Relaxed structures: Pm-3m Na3OCl(110) on Ia-3 Y2O3(110)

6 cells of Na3OCl(110) on 2 of Y2O3(110), with [1-12] along [001]; the film is strained by −2.5% and −2.5% in the plane and +1.7% along its normal. The learned potential PET-MAD placed the film on the substrate, for up to three pairs of terminations. DFT then relaxed up to 6 Å on each side of the interface, with the rest of the substrate held and the rest of the film rigid, and the same atoms of each slab alone.

The interface (36 Cl, 108 Na, 156 O and 80 Y atoms), relaxed in r2SCAN+rVV10:
380
Lattice="6.1113 8.6428 0 -12.2227 8.6428 0 0 0 50.4" pbc="T T F"
O 0.858 4.26 6.846
O -2.197 12.902 6.846
O -8.394 10.981 6.909
O 0.773 10.981 6.909
Y -7.908 8.86 7.035
Y 1.259 8.86 7.035
O -2.515 5.924 7.064
O -6.718 6.985 7.107
O 2.449 6.985 7.107
O -5.571 14.566 7.064
Y 1.542 2.227 7.214
Y -4.557 6.529 7.241
Y 4.61 6.529 7.241
Y -1.514 10.87 7.214
O -0.659 1.963 7.416
Y -1.24 4.171 7.388
O -3.715 10.606 7.416
Y -4.295 12.814 7.388
O -9.955 8.663 7.453
O -0.788 8.663 7.453
Y -7.443 5.346 8.555
Y 1.724 5.346 8.555
O -5.128 5.229 8.832
O -3.915 7.834 8.79
O 5.252 7.834 8.79
O -8.183 13.872 8.832
Y -1.715 7.266 8.865
O -6.97 9.462 8.854
O 2.197 9.462 8.854
Y -7.813 11.641 8.945
Y 1.353 11.641 8.945
Y -4.771 15.909 8.865
O 2.087 3.109 9.132
O -2.564 3.384 9.087
O -0.466 5.402 9.088
O -0.969 11.751 9.132
O -5.62 12.027 9.087
O -3.521 14.044 9.088
Y -1.69 1.26 9.192
Y -4.746 9.903 9.192
O -9.899 8.544 10.502
O -0.732 8.544 10.502
O -7.11 6.441 10.576
O 2.057 6.441 10.576
Y -4.788 6.633 10.622
Y 4.379 6.633 10.622
O -0.462 2.312 10.768
Y -1.515 4.332 10.84
O -3.517 10.955 10.768
Y -4.57 12.975 10.84
O -2.58 6.342 10.903
Y -7.643 8.645 10.855
Y 1.524 8.645 10.855
O -5.636 14.985 10.903
Y -10.487 10.668 11.072
Y -1.32 10.668 11.072
O -8.169 10.855 11.072
O 0.998 10.855 11.072
O -5.371 8.72 11.164
O 3.796 8.72 11.164
O -2.583 3.242 12.541
O -5.117 5.587 12.549
Y -10.496 7.422 12.462
Y -1.329 7.422 12.462
O -5.638 11.884 12.541
O -8.173 14.229 12.549
O -0.473 5.26 12.622
O -3.529 13.903 12.622
Y -1.329 1.361 12.705
Y -7.441 5.683 12.705
Y 1.726 5.683 12.705
Y -4.385 10.004 12.705
O 2.061 3.468 12.787
O -0.994 12.111 12.787
Y -4.782 3.381 12.948
O -8.306 7.841 12.86
O 0.861 7.841 12.86
O -11.361 9.449 12.869
O -2.194 9.449 12.869
Y -7.838 12.024 12.948
Y -1.726 4.462 14.333
O -2.329 6.713 14.338
O -5.25 8.638 14.257
O 3.917 8.638 14.257
Y -4.782 13.105 14.333
O -5.385 15.356 14.338
O -8.44 10.482 14.495
O 0.727 10.482 14.495
Y 1.528 2.161 14.576
Y -4.583 6.482 14.576
Y 4.583 6.482 14.576
Y -1.528 10.803 14.576
O -0.727 2.482 14.657
O -3.782 11.125 14.657
O -6.838 6.251 14.814
O 2.329 6.251 14.814
Y -7.441 8.502 14.819
Y 1.726 8.502 14.819
O -3.917 4.326 14.895
O -6.973 12.969 14.895
Y -1.329 0.94 16.204
Y -4.385 9.583 16.204
O 2.194 3.515 16.283
O -0.862 5.123 16.292
O -0.862 12.158 16.283
O -3.917 13.766 16.292
Y -1.726 7.282 16.447
O -11.228 9.496 16.365
O -2.061 9.496 16.365
Y -7.838 11.603 16.447
Y 1.329 11.603 16.447
Y -4.782 15.924 16.447
O -8.694 7.704 16.53
O 0.473 7.704 16.53
O -4.05 7.377 16.603
O 5.117 7.377 16.603
O -6.584 9.722 16.611
O 2.583 9.722 16.611
Y -7.838 5.542 16.69
Y 1.329 5.542 16.69
O -3.782 4.231 17.999
O -6.838 12.874 17.999
O -0.994 2.119 18.081
Y 1.329 2.301 18.075
O -4.05 10.761 18.081
Y -1.726 10.944 18.075
O -6.584 6.624 18.237
O 2.583 6.624 18.237
Y -1.528 4.321 18.319
Y -7.639 8.643 18.319
Y 1.528 8.643 18.319
Y -4.583 12.964 18.319
O -8.694 10.661 18.4
O 0.473 10.661 18.4
O 0.727 4.412 18.638
Y -4.385 6.342 18.562
O -2.061 6.524 18.556
O -2.329 13.055 18.638
Y -7.441 14.984 18.562
O -5.117 15.167 18.556
Y -4.385 3.102 19.974
O -8.72 7.572 20.036
O 0.457 7.574 20.047
O -2.042 9.846 20.013
O -11.216 9.878 20.022
Y -7.436 11.739 19.953
O -6.577 9.557 20.117
O 2.592 9.572 20.106
Y -1.331 1.356 20.168
Y -7.447 5.688 20.162
Y 1.733 5.694 20.186
Y -4.381 9.985 20.163
O -2.179 3.527 20.349
O -5.271 5.134 20.328
O -4.05 7.777 20.267
O 5.116 7.789 20.259
O -5.245 12.147 20.326
O -8.314 13.765 20.339
Y -1.742 7.671 20.441
Y -4.805 16.328 20.439
O 0.869 4.302 21.693
O -2.187 12.914 21.703
Y -7.855 8.762 21.839
Y 1.324 8.795 21.823
O -8.429 10.982 21.805
O 0.72 10.984 21.8
Y 1.552 2.196 22.007
O -2.388 6.155 22.023
Y -1.488 10.761 22.033
O -5.403 14.798 21.963
Y -4.653 6.47 22.074
O -6.892 6.782 22.123
Y -7.645 15.1 22.089
O 2.34 6.83 22.152
O -0.71 1.893 22.291
Y -1.321 4.182 22.332
O -3.758 10.522 22.262
Y -4.432 12.81 22.292
O -0.876 8.601 22.533
O -10.044 8.662 22.545
Y -1.373 13.769 23.546
O -5.248 5.035 23.588
Y 1.777 5.215 23.644
O -8.175 13.672 23.662
O 5.251 7.85 23.829
O -7 9.375 23.814
O 2.226 9.464 23.773
O -5.671 11.884 23.849
O -2.58 3.278 23.878
Y -1.826 7.159 23.904
O -3.935 7.762 23.876
Y -7.863 11.524 23.933
O 2.074 3.065 23.989
O -0.41 5.55 23.959
Y -4.855 9.773 23.997
Y 4.301 9.849 24.017
O -0.998 11.641 24.001
O -3.5 14.117 23.995
Y -4.81 15.885 23.955
Y 1.288 11.623 24.105
Na -4.518 6.021 25.337
Na 4.259 6.46 25.325
Na 1.552 8.081 25.258
Na -10.495 10.07 25.265
Na -4.374 12.667 25.455
Na -8.207 8.535 25.558
Na -1.96 10.816 25.639
Na -2.448 4.194 25.833
O 2.017 5.997 25.839
O -10.42 8.002 25.97
O -4.055 10.376 25.997
Na -0.158 5.605 26.13
O -4.587 3.602 26.343
Na 2.658 3.942 26.335
O -2.365 6.395 26.275
Cl -0.134 2.929 26.439
O -8.429 10.705 26.367
Na -3.364 8.342 26.568
Na -6.191 10.513 26.61
Cl -5.994 7.728 26.804
Cl 3.772 8.793 26.815
Cl -0.366 9.017 26.836
Cl -2.213 13.274 26.883
Cl -6.452 13.435 26.956
Na -4.335 15.16 27.622
Na -10.168 9.728 27.803
Na -0.205 11.712 27.758
Na -4.162 5.48 27.944
Na 2.101 10.695 27.898
Na 2.022 6.774 27.974
Na -3.736 11.047 28.241
Na -1.382 6.717 28.347
Na -1.05 1.807 28.54
Na -7.66 11.094 28.54
Na -7.156 15.507 28.451
Na -7.291 6.326 28.578
Na 0.715 4.236 29.51
Na -5.412 8.547 29.466
O 0.535 6.482 29.596
Na 0.358 8.715 29.612
O -5.575 10.803 29.555
Na -5.515 13.014 29.627
O 0.766 2.015 29.718
O 0.719 10.847 29.701
O -5.407 15.186 29.723
Cl -2.32 4.167 29.812
O -5.418 6.31 29.761
Cl -8.469 8.58 29.931
Cl -2.538 8.684 29.919
Cl -8.593 13.156 29.969
Na -11.339 8.591 30.227
Cl 3.738 8.592 30.173
Cl -2.407 12.896 30.207
Na -5.428 4.247 30.276
Na -0.844 2.128 31.386
Na -6.955 6.449 31.386
Na -3.901 6.449 31.391
Na -0.844 6.449 31.386
Na 2.211 6.449 31.391
Na -10.012 10.771 31.391
Na -6.955 10.77 31.386
Na -3.901 10.771 31.391
Na -0.844 10.77 31.386
Na 2.211 10.771 31.391
Na -6.955 15.092 31.386
Na -3.901 15.092 31.391
O -2.37 2.123 32.982
Cl -5.423 4.283 32.986
Na -2.361 4.282 32.983
Cl 0.689 4.283 32.986
O -8.482 6.444 32.982
O -2.37 6.444 32.982
O 3.741 6.444 32.982
Cl -11.534 8.604 32.986
Na -8.472 8.603 32.983
Cl -5.423 8.604 32.986
Na -2.361 8.603 32.983
Cl 0.689 8.604 32.986
Na 3.75 8.603 32.983
O -8.482 10.766 32.982
O -2.37 10.766 32.982
Na -8.472 12.925 32.983
Cl -5.423 12.926 32.986
Na -2.361 12.925 32.983
Na -0.845 2.128 34.58
Na -6.956 6.449 34.58
Na -3.9 6.449 34.575
Na -0.845 6.449 34.58
Na 2.212 6.449 34.575
Na -10.011 10.77 34.575
Na -6.956 10.771 34.58
Na -3.9 10.77 34.575
Na -0.845 10.771 34.58
Na 2.212 10.77 34.575
Na -6.956 15.092 34.58
Na -3.9 15.092 34.575
O 0.685 2.123 36.171
Na -5.417 4.282 36.172
Cl -2.367 4.283 36.175
Na 0.695 4.282 36.172
O -5.426 6.444 36.171
O 0.685 6.444 36.171
Na -11.528 8.603 36.172
Cl -8.478 8.604 36.175
Na -5.417 8.603 36.172
Cl -2.367 8.604 36.175
Na 0.695 8.603 36.172
Cl 3.744 8.604 36.175
O -5.426 10.766 36.171
O 0.685 10.766 36.171
Cl -8.478 12.926 36.175
Na -5.417 12.925 36.172
Cl -2.367 12.926 36.175
O -5.426 15.087 36.171
Na -0.844 2.128 37.764
Na -6.955 6.449 37.764
Na -3.901 6.449 37.769
Na -0.844 6.449 37.764
Na 2.211 6.449 37.769
Na -10.012 10.771 37.769
Na -6.955 10.77 37.764
Na -3.901 10.771 37.769
Na -0.844 10.77 37.764
Na 2.211 10.771 37.769
Na -6.955 15.092 37.764
Na -3.901 15.092 37.769
Cl -5.388 4.279 39.307
Cl 0.724 4.279 39.307
Cl -11.499 8.601 39.307
Cl -5.388 8.601 39.307
Cl 0.724 8.601 39.307
Cl -5.388 12.922 39.307
O -2.357 2.121 39.375
Na -2.396 4.282 39.38
O -8.469 6.442 39.375
O -2.357 6.442 39.375
O 3.754 6.442 39.375
Na -8.508 8.603 39.38
Na -2.396 8.603 39.38
Na 3.715 8.603 39.38
O -8.469 10.764 39.375
O -2.357 10.764 39.375
Na -8.508 12.924 39.38
Na -2.396 12.924 39.38
Na -0.614 2.127 40.741
Na -6.726 6.448 40.741
Na -0.614 6.448 40.741
Na -6.726 10.769 40.741
Na -0.614 10.769 40.741
Na -6.726 15.091 40.741
Na -3.775 6.438 41.113
Na 2.336 6.438 41.113
Na -9.887 10.759 41.113
Na -3.775 10.759 41.113
Na 2.336 10.759 41.113
Na -3.775 15.081 41.113
Cl -2.363 4.274 42.435
Cl -8.475 8.595 42.435
Cl -2.363 8.595 42.435
Cl 3.748 8.595 42.435
Cl -8.475 12.916 42.435
Cl -2.363 12.916 42.435
O 0.625 2.116 42.581
O -5.486 6.438 42.581
O 0.625 6.438 42.581
O -5.486 10.759 42.581
O 0.625 10.759 42.581
O -5.486 15.081 42.581
Na -5.115 4.275 42.79
Na 0.996 4.275 42.79
Na -11.227 8.597 42.79
Na -5.115 8.597 42.79
Na 0.996 8.597 42.79
Na -5.115 12.918 42.79
Na -1.257 2.113 43.605
Na -7.368 6.434 43.605
Na -1.257 6.434 43.605
Na -7.368 10.756 43.605
Na -1.257 10.756 43.605
Na -7.368 15.077 43.605

The strained slab of Pm-3m Na3OCl(110) alone (36 Cl, 108 Na and 36 O atoms), relaxed in r2SCAN+rVV10:
180
Lattice="6.1113 8.6428 0 -12.2227 8.6428 0 0 0 32" pbc="T T F"
Na -0.581 6.431 6.909
Na -6.68 10.767 6.928
Na 2.906 8.281 7.166
Na -3.218 12.609 7.194
Na -4.604 6.188 7.261
Na -10.723 10.526 7.264
Cl -2.076 1.955 7.369
Cl -8.18 6.272 7.362
Na -0.244 11.748 7.52
Na -6.343 16.067 7.531
Na -2.511 8.821 7.835
Na -8.643 13.146 7.847
O -2.456 6.579 7.956
O -8.568 10.903 7.955
Cl 0.695 4.431 8.101
O 3.879 6.657 8.104
Cl -5.419 8.74 8.104
Cl 0.491 8.69 8.073
O -2.24 10.974 8.105
Cl -5.624 13.017 8.114
Na -8.76 8.704 8.236
Na -2.654 4.381 8.275
O -4.939 4.399 8.639
O -11.042 8.729 8.638
Na 1.947 10.922 9.489
Na -4.142 15.276 9.515
Na -0.605 1.388 9.579
Na -6.711 5.719 9.578
Na 2.153 6.566 9.588
Na -3.969 10.844 9.583
Na -3.852 6.426 9.801
Na -0.984 6.676 9.773
Na -9.97 10.698 9.797
Na -7.112 11.003 9.786
Na -1.121 10.795 10.005
Na -7.223 15.08 9.998
Na -5.157 4.269 11.125
Na 0.549 4.282 11.1
Na -5.583 8.602 11.113
Cl -2.33 4.366 11.23
O 0.66 6.473 11.242
Na -11.299 8.589 11.157
Cl -8.451 8.674 11.23
O -5.455 10.789 11.243
O 0.656 2.12 11.294
O -5.452 6.443 11.294
Cl -2.415 8.623 11.282
O 0.669 10.76 11.289
Cl -8.534 12.938 11.286
Na -5.308 12.942 11.343
O -5.442 15.079 11.293
Na 0.782 8.624 11.371
Cl 3.685 8.607 11.351
Cl -2.429 12.935 11.352
Na -0.852 2.129 12.885
Na -6.963 6.451 12.885
Na -3.909 6.451 12.89
Na -0.852 6.451 12.885
Na 2.203 6.451 12.89
Na -10.02 10.772 12.89
Na -6.963 10.772 12.885
Na -3.909 10.772 12.89
Na -0.852 10.772 12.885
Na 2.203 10.772 12.89
Na -6.963 15.093 12.885
Na -3.909 15.094 12.89
O -2.378 2.125 14.482
Cl -5.431 4.285 14.485
Na -2.369 4.284 14.482
Cl 0.681 4.285 14.485
O -8.49 6.446 14.482
O -2.378 6.446 14.482
O 3.733 6.446 14.482
Cl -11.542 8.606 14.485
Na -8.48 8.605 14.482
Cl -5.431 8.606 14.485
Na -2.369 8.605 14.482
Cl 0.681 8.606 14.485
Na 3.742 8.605 14.482
O -8.49 10.767 14.482
O -2.378 10.767 14.482
Na -8.48 12.927 14.482
Cl -5.431 12.928 14.485
Na -2.369 12.927 14.482
Na -0.853 2.129 16.079
Na -6.964 6.451 16.079
Na -3.908 6.451 16.074
Na -0.853 6.451 16.079
Na 2.204 6.451 16.074
Na -10.019 10.772 16.074
Na -6.964 10.772 16.079
Na -3.908 10.772 16.074
Na -0.853 10.772 16.079
Na 2.204 10.772 16.074
Na -6.964 15.094 16.079
Na -3.908 15.093 16.074
O 0.677 2.125 17.671
Na -5.425 4.284 17.671
Cl -2.375 4.285 17.674
Na 0.687 4.284 17.671
O -5.434 6.446 17.671
O 0.677 6.446 17.671
Na -11.536 8.605 17.671
Cl -8.486 8.606 17.674
Na -5.425 8.605 17.671
Cl -2.375 8.606 17.674
Na 0.687 8.605 17.671
Cl 3.736 8.606 17.674
O -5.434 10.767 17.671
O 0.677 10.767 17.671
Cl -8.486 12.928 17.674
Na -5.425 12.927 17.671
Cl -2.375 12.928 17.674
O -5.434 15.089 17.671
Na -0.852 2.129 19.263
Na -6.963 6.451 19.263
Na -3.909 6.451 19.268
Na -0.852 6.451 19.263
Na 2.203 6.451 19.268
Na -10.02 10.772 19.268
Na -6.963 10.772 19.263
Na -3.909 10.772 19.268
Na -0.852 10.772 19.263
Na 2.203 10.772 19.268
Na -6.963 15.093 19.263
Na -3.909 15.094 19.268
Cl -5.396 4.281 20.807
Cl 0.716 4.281 20.807
Cl -11.507 8.602 20.807
Cl -5.396 8.602 20.807
Cl 0.716 8.602 20.807
Cl -5.396 12.924 20.807
O -2.365 2.123 20.875
Na -2.404 4.283 20.88
O -8.477 6.444 20.875
O -2.365 6.444 20.875
O 3.746 6.444 20.875
Na -8.516 8.604 20.88
Na -2.404 8.604 20.88
Na 3.707 8.604 20.88
O -8.477 10.765 20.875
O -2.365 10.765 20.875
Na -8.516 12.926 20.88
Na -2.404 12.926 20.88
Na -0.622 2.128 22.24
Na -6.734 6.449 22.24
Na -0.622 6.45 22.24
Na -6.734 10.771 22.24
Na -0.622 10.771 22.24
Na -6.734 15.092 22.24
Na -3.783 6.439 22.612
Na 2.328 6.439 22.612
Na -9.895 10.761 22.612
Na -3.783 10.761 22.612
Na 2.328 10.761 22.612
Na -3.783 15.082 22.612
Cl -2.371 4.275 23.934
Cl -8.483 8.597 23.934
Cl -2.371 8.597 23.934
Cl 3.74 8.597 23.934
Cl -8.483 12.918 23.934
Cl -2.371 12.918 23.934
O 0.617 2.118 24.08
O -5.494 6.44 24.08
O 0.617 6.44 24.08
O -5.494 10.761 24.08
O 0.617 10.761 24.08
O -5.494 15.082 24.08
Na -5.123 4.277 24.289
Na 0.988 4.277 24.289
Na -11.235 8.598 24.289
Na -5.123 8.598 24.289
Na 0.988 8.598 24.289
Na -5.123 12.92 24.289
Na -1.265 2.115 25.104
Na -7.376 6.436 25.104
Na -1.265 6.436 25.104
Na -7.376 10.758 25.104
Na -1.265 10.758 25.104
Na -7.376 15.079 25.104

The interface (36 Cl, 108 Na, 156 O and 80 Y atoms), relaxed in r2SCAN+rVV10:
380
Lattice="6.1113 8.6428 0 -12.2227 8.6428 0 0 0 50.4" pbc="T T F"
O -3.744 8.007 6.833
O 5.423 8.007 6.833
O -7.068 9.467 6.82
O 2.099 9.467 6.82
O -5.24 5.138 6.907
Y 1.737 5.123 6.867
O -8.296 13.781 6.907
Y -1.319 13.765 6.867
O -0.431 5.522 7.029
O -3.487 14.165 7.029
Y -1.753 7.263 7.081
Y -7.842 11.571 7.068
Y 1.325 11.571 7.068
Y -4.809 15.906 7.081
O 2.05 3.072 7.153
O -2.675 3.271 7.215
Y -4.915 9.826 7.241
Y 4.252 9.826 7.241
O -1.006 11.714 7.153
O -5.731 11.913 7.215
Y -4.772 6.605 8.445
Y 4.395 6.605 8.445
O -9.924 8.548 8.445
O -0.757 8.548 8.445
O -7.128 6.404 8.576
O 2.039 6.404 8.576
O -0.489 2.272 8.73
Y -1.496 4.283 8.696
O -3.545 10.914 8.73
Y -4.552 12.926 8.696
Y -7.665 8.625 8.763
Y 1.502 8.625 8.763
O -2.563 6.33 8.852
O -5.618 14.972 8.852
Y -10.536 10.656 9.048
Y -1.369 10.656 9.048
O -5.429 8.737 9.099
O 3.738 8.737 9.099
O -8.204 10.816 9.091
O 0.963 10.816 9.091
O -2.573 3.25 10.51
O -5.1 5.609 10.489
Y -1.328 7.403 10.462
O -5.628 11.893 10.51
O -8.156 14.252 10.489
Y -4.384 16.046 10.462
O -0.473 5.261 10.594
O -3.529 13.904 10.594
Y -1.347 1.367 10.673
Y -7.439 5.679 10.692
Y 1.728 5.679 10.692
Y -4.403 10.01 10.673
O 2.052 3.471 10.759
O -8.332 7.836 10.835
O 0.835 7.836 10.835
O -11.372 9.431 10.848
O -2.205 9.431 10.848
O -1.004 12.114 10.759
Y -4.769 3.394 10.913
Y -7.825 12.037 10.913
O -5.25 8.638 12.223
O 3.917 8.638 12.223
Y -1.726 4.462 12.299
O -2.329 6.713 12.304
Y -4.782 13.105 12.299
O -5.385 15.356 12.304
Y 1.528 2.161 12.542
Y -4.583 6.482 12.542
Y 4.583 6.482 12.542
O -8.44 10.482 12.46
O 0.727 10.482 12.46
Y -1.528 10.803 12.542
O -0.727 2.482 12.623
O -3.782 11.125 12.623
O -6.838 6.251 12.78
O 2.329 6.251 12.78
Y -7.441 8.502 12.785
Y 1.726 8.502 12.785
O -3.917 4.326 12.861
O -6.973 12.969 12.861
Y -1.329 0.94 14.17
O 2.194 3.515 14.249
Y -4.385 9.583 14.17
O -0.862 12.158 14.249
O -0.862 5.123 14.258
O -11.228 9.496 14.331
O -2.061 9.496 14.331
O -3.917 13.766 14.258
Y -1.726 7.282 14.413
Y -7.838 11.603 14.413
Y 1.329 11.603 14.413
Y -4.782 15.924 14.413
O -8.694 7.704 14.495
O 0.473 7.704 14.495
O -4.05 7.377 14.568
O 5.117 7.377 14.568
O -6.584 9.722 14.577
O 2.583 9.722 14.577
Y -7.838 5.542 14.656
Y 1.329 5.542 14.656
O -0.994 2.119 16.046
Y 1.329 2.301 16.041
O -3.782 4.231 15.965
O -4.05 10.761 16.046
Y -1.726 10.944 16.041
O -6.838 12.874 15.965
O -6.584 6.624 16.203
O 2.583 6.624 16.203
Y -1.528 4.321 16.284
Y -7.639 8.643 16.284
Y 1.528 8.643 16.284
Y -4.583 12.964 16.284
O -8.694 10.661 16.366
O 0.473 10.661 16.366
Y -4.385 6.342 16.527
O -2.061 6.524 16.522
Y -7.441 14.984 16.527
O -5.117 15.167 16.522
O 0.727 4.412 16.604
O -2.329 13.055 16.604
Y -4.385 3.101 17.912
Y -7.441 11.743 17.912
O -8.694 7.563 17.992
O 0.473 7.563 17.992
O -11.228 9.908 18
O -2.061 9.908 18
O -6.584 9.582 18.073
O 2.583 9.582 18.073
Y -1.329 1.361 18.155
Y -7.441 5.683 18.155
Y 1.726 5.683 18.155
O -4.05 7.79 18.238
O 5.117 7.79 18.238
Y -4.385 10.004 18.155
O -2.194 3.52 18.311
O -5.25 5.128 18.319
O -5.25 12.163 18.311
O -8.306 13.77 18.319
Y -10.893 7.703 18.399
Y -1.726 7.703 18.399
O 0.81 4.304 19.68
O -8.474 11.016 19.743
O -2.18 13.002 19.729
Y -7.841 8.784 19.801
Y 1.324 8.793 19.775
O 0.741 11.052 19.807
O -2.32 6.109 19.922
Y 1.504 2.141 20.002
Y -4.576 6.464 19.992
Y -1.518 10.832 20.017
O -5.374 14.834 19.969
Y 4.598 6.517 20.056
O -6.821 6.808 20.123
O 2.327 6.827 20.08
O -3.761 10.623 20.23
Y -4.354 12.876 20.207
O -0.754 1.889 20.295
Y -1.358 4.102 20.305
O -10.034 8.647 20.37
O -0.87 8.647 20.353
Y 1.716 5.275 21.584
Y -7.422 5.326 21.716
O -3.858 7.872 21.656
O -6.955 9.484 21.725
O -5.116 5.184 21.823
O 5.263 7.826 21.797
O 2.164 9.46 21.759
Y -7.827 11.609 21.82
O -8.22 13.799 21.759
Y -1.701 7.163 21.876
Y 1.32 11.597 21.938
O -5.633 12.103 21.918
O 2.066 3.068 21.99
Y -4.796 15.992 21.999
O -2.568 3.317 22.118
O -0.473 5.29 22.084
Y -4.789 9.921 22.1
O -1.011 11.753 22.055
O -3.525 14.104 22.099
Y 4.393 9.827 22.279
O 1.925 6.453 23.404
Y -4.7 6.788 23.376
O -0.723 8.389 23.389
O -9.983 8.717 23.539
Y 4.207 6.438 23.613
O -3.552 11.115 23.64
Y -4.651 13.031 23.577
O -2.683 6.112 23.731
O -6.943 6.415 23.703
Y 1.513 8.608 23.661
O -0.344 2.223 23.815
Y -1.4 4.334 23.831
Y -1.451 10.339 23.815
O -5.304 8.763 23.876
Y -10.328 10.752 23.874
O -8.141 10.953 23.887
O -5.765 14.879 23.876
O 3.699 8.586 24.047
Y -7.507 8.744 23.998
O 0.745 10.838 24.021
Na -6.067 4.39 24.589
Na -6.104 17.24 24.659
Na -1.514 7.292 25.304
Na 1.577 5.444 25.389
Na -4.236 9.728 25.453
O 3.926 5.751 25.716
O -0.667 4.694 25.894
O -1.894 9.96 25.922
Na -7.525 11.296 25.916
Na -0.76 2.268 26.15
Na -7.003 6.634 26.141
Na 3.567 8.016 26.205
O -7.115 8.991 26.152
Na -6.15 15.128 26.168
Na 0.188 10.914 26.307
Na -2.528 12.063 26.299
Cl -5.154 12.245 26.331
Cl 0.906 7.88 26.443
Cl -10.123 11.319 26.748
O -0.627 13.067 26.667
Cl -3.987 7.016 26.756
O 5.55 8.711 26.784
Cl -3.398 2.482 27.044
Cl -3.57 15.316 27.059
Na -2.274 4.907 27.619
Na -8.529 13.611 27.818
Na -8.483 9.021 27.863
Na -2.246 9.022 27.947
Na -5.065 4.686 28.087
Na 0.619 4.757 28.176
Na -11.177 8.868 28.165
Na -5.518 9.013 28.155
Na 4.338 9.274 28.523
Na -1.818 13.613 28.477
Na 0.92 9.279 28.573
Na -5.206 13.586 28.558
O 2.423 4.847 29.647
O -3.531 4.833 29.722
Na -3.621 6.976 29.68
O -3.684 9.148 29.66
Na -9.701 11.301 29.67
Na -3.398 2.688 29.806
Cl -0.548 7.101 29.836
O -9.663 9.127 29.785
Cl -6.676 11.407 29.76
Na -9.583 6.967 29.894
Cl -6.64 6.967 29.927
Na 2.496 6.974 29.894
O 2.596 9.123 29.872
Cl -0.516 11.225 29.912
Na -3.593 11.268 29.864
O -3.522 13.411 29.869
Cl -0.486 2.663 29.953
Cl -6.622 15.526 29.979
Na -5.082 4.808 31.41
Na -2.027 4.808 31.404
Na 1.03 4.808 31.41
Na -11.193 9.129 31.41
Na -8.138 9.129 31.404
Na -5.082 9.129 31.41
Na -2.027 9.129 31.404
Na 1.03 9.129 31.41
Na 4.085 9.129 31.404
Na -8.138 13.45 31.404
Na -5.082 13.45 31.41
Na -2.027 13.45 31.404
O -0.5 0.491 33.001
Cl -3.559 2.652 33.004
Na -0.51 2.653 33.002
O -6.612 4.812 33.001
O -0.5 4.812 33.001
Cl -9.671 6.974 33.004
Na -6.621 6.975 33.002
Cl -3.559 6.974 33.004
Na -0.51 6.975 33.002
Cl 2.552 6.974 33.004
O -6.612 9.134 33.001
O -0.5 9.134 33.001
Cl -9.671 11.295 33.004
Na -6.621 11.296 33.002
Cl -3.559 11.295 33.004
Na -0.51 11.296 33.002
O -6.612 13.455 33.001
Na -6.621 15.617 33.002
Na -5.083 4.808 34.593
Na -2.026 4.808 34.599
Na 1.029 4.808 34.593
Na -11.194 9.129 34.593
Na -8.137 9.129 34.599
Na -5.083 9.129 34.593
Na -2.026 9.129 34.599
Na 1.029 9.129 34.593
Na 4.086 9.129 34.599
Na -8.137 13.45 34.599
Na -5.083 13.45 34.593
Na -2.026 13.45 34.599
Na -3.565 2.653 36.191
Cl -0.504 2.652 36.193
O -3.556 4.812 36.19
O 2.555 4.812 36.19
Na -9.677 6.975 36.191
Cl -6.615 6.974 36.193
Na -3.565 6.975 36.191
Cl -0.504 6.974 36.193
Na 2.546 6.975 36.191
O -9.667 9.134 36.19
O -3.556 9.134 36.19
O 2.555 9.134 36.19
Na -9.677 11.296 36.191
Cl -6.615 11.295 36.193
Na -3.565 11.296 36.191
Cl -0.504 11.295 36.193
O -3.556 13.455 36.19
Cl -6.615 15.616 36.193
Na -5.082 4.808 37.788
Na -2.027 4.808 37.782
Na 1.03 4.808 37.788
Na -11.193 9.129 37.788
Na -8.138 9.129 37.782
Na -5.082 9.129 37.788
Na -2.027 9.129 37.782
Na 1.03 9.129 37.788
Na 4.085 9.129 37.782
Na -8.138 13.45 37.782
Na -5.082 13.45 37.788
Na -2.027 13.45 37.782
Cl -3.595 2.656 39.326
Cl -9.706 6.977 39.326
Cl -3.595 6.977 39.326
Cl 2.517 6.977 39.326
Cl -9.706 11.299 39.326
Cl -3.595 11.299 39.326
O -0.513 0.493 39.394
Na -0.475 2.654 39.399
O -6.625 4.814 39.394
O -0.513 4.814 39.394
Na -6.586 6.975 39.399
Na -0.475 6.975 39.399
O -6.625 9.136 39.394
O -0.513 9.136 39.394
Na -6.586 11.297 39.399
Na -0.475 11.297 39.399
O -6.625 13.457 39.394
Na -6.586 15.618 39.399
Na -2.256 4.809 40.76
Na -8.368 9.13 40.76
Na -2.256 9.13 40.76
Na 3.855 9.13 40.76
Na -8.368 13.452 40.76
Na -2.256 13.452 40.76
Na -5.207 4.819 41.131
Na 0.904 4.819 41.131
Na -11.318 9.14 41.131
Na -5.207 9.14 41.131
Na 0.904 9.14 41.131
Na -5.207 13.462 41.131
Cl -0.507 2.662 42.453
Cl -6.619 6.983 42.453
Cl -0.507 6.983 42.453
Cl -6.619 11.305 42.453
Cl -0.507 11.305 42.453
Cl -6.619 15.626 42.453
O -3.496 4.819 42.599
O 2.615 4.819 42.599
O -9.607 9.14 42.599
O -3.496 9.14 42.599
O 2.615 9.14 42.599
O -3.496 13.462 42.599
Na -3.867 6.981 42.808
Na 2.245 6.982 42.808
Na -9.978 11.303 42.808
Na -3.867 11.303 42.808
Na 2.245 11.303 42.808
Na -3.867 15.624 42.808
Na -1.614 4.822 43.624
Na -7.725 9.144 43.624
Na -1.614 9.144 43.624
Na 4.497 9.144 43.624
Na -7.725 13.465 43.624
Na -1.614 13.465 43.624
